Relaxed crystal structures

Zr6C2O (Pnnm), relaxed in r2SCAN:
{"group": "Pnnm", "cell": {"a": 5.338, "b": 5.688, "c": 9.919}, "sites": [["Zr", "4g", 0.2322, 0.1668, 0], ["Zr", "8h", 0.2469, 0.1712, 0.3349], ["C", "4e", 0, 0, 0.168], ["O", "2c", 0, 0.5, 0]]}

Zr6GaC4 (P63/mmc), relaxed in r2SCAN:
{"group": "P6_3/mmc", "cell": {"a": 3.345, "c": 35.738}, "sites": [["Zr", "4f", "1/3", "2/3", 0.0414], ["C", "4f", "2/3", "1/3", 0.0744], ["Zr", "4e", 0, 0, 0.1138], ["C", "4f", "1/3", "2/3", 0.1534], ["Zr", "4f", "2/3", "1/3", 0.1863], ["Ga", "2b", 0, 0, 0.25]]}
